Relaxed structures from a DFT study of F on O's site in amorphous In-Ga-Zn oxide (In:Ga:Zn = 4:1:1)

They can include metastable forms and reference structures, such as a clean host or a free molecule. Learned potentials proposed many of the starting structures, and made any amorphous part.

A periodic cell (FGa12In48O101Zn12, charge +1), relaxed in r2SCAN:
174
Lattice="13.1748 0 0 0 13.1748 0 0 0 13.1748" pbc="T T T"
In 1.134 4.085 0.113
O 1.9 10.627 0.127
In 8.895 4.803 0.19
O 10.212 3.093 0.415
Ga 1.356 6.915 0.549
Ga 11.364 10.083 0.492
In 4.586 4.694 0.621
O 12.645 8.687 0.597
In 5.408 12.551 0.593
O 1.936 2.134 0.703
O 9.607 9.879 0.788
Zn 9.675 1.179 0.877
O 2.522 5.407 1.012
O 9.945 6.67 1.031
Zn 0.695 11.944 1.048
Ga 6.729 2.251 1.185
O 3.934 8.497 1.311
Ga 3.057 10.106 1.545
O 7.501 8.256 1.63
F 7.526 11.954 1.812
O 12.284 10.914 1.874
In 11.547 2.84 1.981
O 5.5 3.388 2.008
O 4.457 11.229 2.005
O 8.336 1.926 2.133
O 11.136 0.852 2.237
O 8.167 4.955 2.228
O 1.359 7.627 2.198
O 5.762 0.717 2.312
O 4.881 6.078 2.282
O 0.14 3.741 2.438
Ga 0.218 9.141 2.373
In 5.6 8.14 2.568
In 8.547 10.217 2.553
In 1.376 1.955 2.732
O 0.757 13.123 2.692
In 8.801 6.914 2.774
O 1.656 10.347 2.765
In 2.927 6.591 3.088
In 6.296 4.814 3.312
In 11.67 12.354 3.296
In 8.043 0.351 3.358
O 3.232 2.471 3.456
Ga 4.64 1.311 3.646
Zn 9.201 4.033 3.624
O 6.572 9.822 3.568
O 9.561 11.913 3.612
O 9.374 8.699 3.815
O 12.607 8.596 3.932
O 10.881 3.244 4.036
In 5.317 11.45 3.972
O 6.809 6.925 4.109
In 1.673 12 4.24
O 4.099 7.937 4.339
O 3.778 12.872 4.329
O 9.861 5.962 4.357
O 1.871 5.491 4.511
In 12.73 4.225 4.666
O 6.846 12.621 4.75
O 0.828 2.548 4.785
O 7.675 4.135 4.816
In 11.119 7.483 4.947
O 4.792 4.734 4.968
O 12.726 11.531 4.963
O 5.491 2.008 5.105
In 2.903 3.714 5.069
In 7.607 8.684 5.097
O 8.83 1.022 5.402
In 0.272 9.511 5.647
O 2.187 10.408 5.556
Zn 9.113 12.1 5.564
In 5.259 6.609 5.747
O 1.66 0.153 5.937
O 12.408 5.894 5.854
Zn 6.156 3.692 5.975
Zn 8.632 5.613 5.967
O 8.147 10.463 6.034
O 4.855 11.009 6.131
In 10.178 2.403 6.189
In 3.705 9.138 6.166
In 6.797 0.916 6.341
Ga 0.537 1.579 6.347
O 11.47 8.886 6.423
O 8.805 7.623 6.546
O 12.036 0.752 6.615
O 5.946 8.536 6.565
In 3.533 12.664 6.612
O 12.074 3.245 6.666
In 1.52 6.101 6.677
O 1.984 4.055 6.854
O 6.754 5.697 7.043
O 3.622 7.019 7.035
O 0.898 8.008 6.974
O 10.251 11.666 7.12
O 9.487 4.256 7.225
In 12.296 11.96 7.154
In 9.65 9.557 7.318
In 6.53 10.744 7.454
O 5.01 0.567 7.622
O 6.591 2.751 7.626
In 11.677 4.942 7.831
O 0.298 10.409 7.82
O 7.439 12.717 7.833
In 7.255 7.615 8.088
O 9.819 1.345 8.199
O 0.872 1.695 8.236
O 3.324 9.334 8.319
In 12.44 8.303 8.368
O 2.605 12.148 8.396
Zn 4.779 2.37 8.474
In 7.66 4.335 8.554
O 0.565 5.579 8.618
O 7.88 9.565 8.614
Zn 9.251 12.499 8.566
In 11.893 1.612 8.712
Ga 1.943 10.446 8.736
O 11.091 6.649 8.776
Ga 3.927 7.658 8.822
In 1.361 3.629 8.971
O 10.844 9.49 8.997
Ga 6.085 0.003 9.248
O 3.378 3.346 9.171
O 8.1 6.25 9.443
O 5.694 11.379 9.351
O 12.165 3.516 9.548
O 12.44 12.856 9.459
O 5.659 7.793 9.563
In 1.35 13.148 9.652
Ga 9.102 1.755 9.846
O 3.109 6.476 9.882
O 5.946 4.452 10.086
O 5.186 1.363 10.211
O 0.246 8.27 10.21
O 7.664 0.694 10.299
O 8.445 3.368 10.28
In 9.878 6.51 10.443
O 9.56 11.885 10.405
O 1.624 10.967 10.524
In 1.129 6.456 10.59
In 3.84 4.644 10.701
In 9.898 9.83 10.723
O 10.694 1.48 10.795
In 6.162 9.978 10.821
In 6.447 6.314 10.938
O 1.836 1.39 11.031
O 1.686 4.499 11.189
In 6.509 2.665 11.325
O 7.985 9.147 11.347
In 11.389 12.672 11.443
In 11.304 3.344 11.54
O 4.296 9.581 11.577
Zn 3.746 1.412 11.655
O 10.463 8.025 11.76
In 0.607 9.56 11.83
Zn 3.224 11.184 11.789
O 10.547 5.189 11.865
O 11.755 10.578 11.914
In 8.08 12.629 11.98
O 4.394 3.228 12.229
O 4.759 6.17 12.24
O 8.014 6.348 12.212
O 1.94 7.818 12.257
O 6.526 11.405 12.372
Zn 3.92 7.959 12.507
O 3.768 12.864 12.521
Ga 0.875 1.309 12.6
O 13.134 12.936 12.682
O 12.8 2.707 12.79
O 6.697 0.996 12.944
O 9.859 12.875 12.948
O 0.005 5.914 12.964
O 7.175 3.623 13.054
Zn 11.51 6.852 13.095
In 8.657 8.152 13.064

A periodic cell (FGa12In48O101Zn12, charge +1), relaxed in HSE06:
174
Lattice="13.1748 0 0 0 13.1748 0 0 0 13.1748" pbc="T T T"
In 1.141 4.076 0.016
O 1.919 10.64 0.101
In 8.879 4.814 0.208
O 10.244 3.116 0.493
Ga 1.352 6.888 0.546
Ga 11.388 10.054 0.514
In 5.417 12.572 0.516
In 4.548 4.722 0.616
O 12.664 8.669 0.625
Zn 9.482 1.307 0.721
O 1.866 2.154 0.748
O 9.633 9.861 0.808
O 2.492 5.368 0.984
O 9.93 6.668 1.026
Zn 0.689 11.919 1.074
Ga 6.64 2.224 1.206
O 3.964 8.533 1.295
Ga 3.097 10.139 1.51
O 7.51 8.265 1.627
O 12.294 10.888 1.9
O 4.52 11.234 1.942
F 7.661 12.024 1.868
O 5.471 3.463 1.999
O 5.551 0.81 2.106
O 8.249 1.94 2.132
In 11.355 2.686 2.178
O 8.151 5.005 2.236
O 1.41 7.64 2.178
O 4.859 6.129 2.264
Ga 0.253 9.127 2.383
O 10.76 0.752 2.516
O 13.108 3.593 2.6
In 5.615 8.174 2.555
In 8.57 10.218 2.567
O 1.677 10.385 2.717
In 1.313 1.966 2.771
In 8.811 6.941 2.771
O 0.669 13.135 2.751
In 2.956 6.645 3.109
In 6.274 4.868 3.289
In 8.495 0.366 3.372
In 11.695 12.271 3.362
O 3.166 2.47 3.466
Ga 4.588 1.31 3.579
O 6.6 9.839 3.554
Zn 9.142 4.11 3.655
O 9.371 8.688 3.817
O 9.649 11.758 3.752
O 12.654 8.578 3.949
In 5.425 11.528 3.879
O 6.8 6.949 4.105
O 10.727 3.208 4.173
In 1.711 11.972 4.227
O 4.137 7.977 4.322
O 3.812 12.834 4.254
O 9.859 5.988 4.367
O 1.937 5.551 4.52
O 6.946 12.735 4.56
In 12.604 4.104 4.76
O 7.621 4.191 4.824
O 0.834 2.558 4.894
O 4.785 4.76 4.942
In 11.161 7.461 4.944
In 2.895 3.749 5.042
O 12.77 11.5 5.013
O 5.417 1.983 5.067
In 7.606 8.686 5.09
O 8.858 1.021 5.451
O 2.195 10.365 5.531
In 5.257 6.62 5.74
In 0.279 9.499 5.676
Zn 9.075 12.086 5.663
O 1.785 0.143 5.87
Zn 6.104 3.662 5.92
O 12.407 5.834 5.854
Zn 8.588 5.652 5.985
O 8.133 10.436 6.047
In 3.763 9.174 6.126
O 4.908 11.044 6.081
In 6.762 0.889 6.234
In 10.026 2.493 6.284
Ga 0.628 1.465 6.367
O 11.451 8.863 6.421
In 1.536 6.114 6.642
O 8.772 7.63 6.558
O 5.941 8.555 6.559
In 3.59 12.642 6.598
O 12.145 0.684 6.675
O 11.948 3.218 6.742
O 2.107 4.119 6.872
O 3.621 7.064 6.997
O 0.842 7.976 6.988
O 6.707 5.742 7.07
O 10.23 11.64 7.205
In 12.257 11.908 7.202
O 9.395 4.3 7.266
In 9.634 9.53 7.329
In 6.528 10.719 7.45
O 5.027 0.564 7.606
O 6.572 2.76 7.565
O 7.437 12.693 7.709
O 0.289 10.391 7.834
In 11.704 4.937 7.878
In 7.241 7.618 8.097
O 9.846 1.364 8.207
O 0.924 1.712 8.231
O 3.331 9.354 8.282
In 12.423 8.28 8.377
O 2.576 12.159 8.353
Zn 4.81 2.371 8.469
In 7.581 4.351 8.548
O 0.581 5.562 8.596
O 7.866 9.555 8.612
Zn 9.191 12.498 8.633
In 11.918 1.629 8.671
Ga 1.949 10.452 8.714
O 11.108 6.616 8.819
Ga 3.943 7.681 8.781
In 1.418 3.648 8.912
O 10.819 9.42 9.003
Ga 6.139 0.003 9.19
O 3.389 3.274 9.242
O 5.738 11.386 9.342
O 12.172 3.506 9.545
O 8.087 6.252 9.456
O 12.46 12.911 9.517
O 5.657 7.798 9.555
In 1.361 13.158 9.637
Ga 9.097 1.756 9.841
O 3.128 6.483 9.827
O 5.921 4.502 10.086
O 7.783 0.5 10.153
O 5.307 1.384 10.19
O 8.315 3.305 10.249
O 0.245 8.268 10.21
O 9.642 11.833 10.449
In 1.169 6.483 10.534
In 9.857 6.499 10.451
O 1.634 10.954 10.5
In 3.844 4.667 10.688
O 10.652 1.505 10.824
In 9.961 9.806 10.756
In 6.201 9.999 10.823
In 6.437 6.345 10.942
O 1.861 1.33 11.056
O 1.703 4.548 11.154
In 6.487 2.735 11.362
O 8.021 9.169 11.352
In 11.324 3.346 11.524
In 11.401 12.694 11.471
Zn 3.785 1.416 11.564
O 4.341 9.584 11.562
Zn 3.24 11.177 11.741
O 10.466 5.131 11.844
O 10.467 7.992 11.77
In 0.63 9.559 11.822
O 11.798 10.572 11.949
In 8.117 12.606 11.948
O 4.396 3.244 12.216
O 4.743 6.176 12.229
O 7.982 6.364 12.232
O 1.93 7.801 12.253
O 6.579 11.398 12.386
O 3.825 12.86 12.418
Zn 3.917 7.979 12.506
Ga 0.884 1.297 12.608
O 12.847 2.714 12.676
O 13.098 12.96 12.761
O 6.787 1.018 12.879
O 9.86 12.941 12.947
O 13.159 5.884 13.017
O 7.183 3.623 13.092
Zn 11.51 6.844 13.124
In 8.653 8.158 13.065
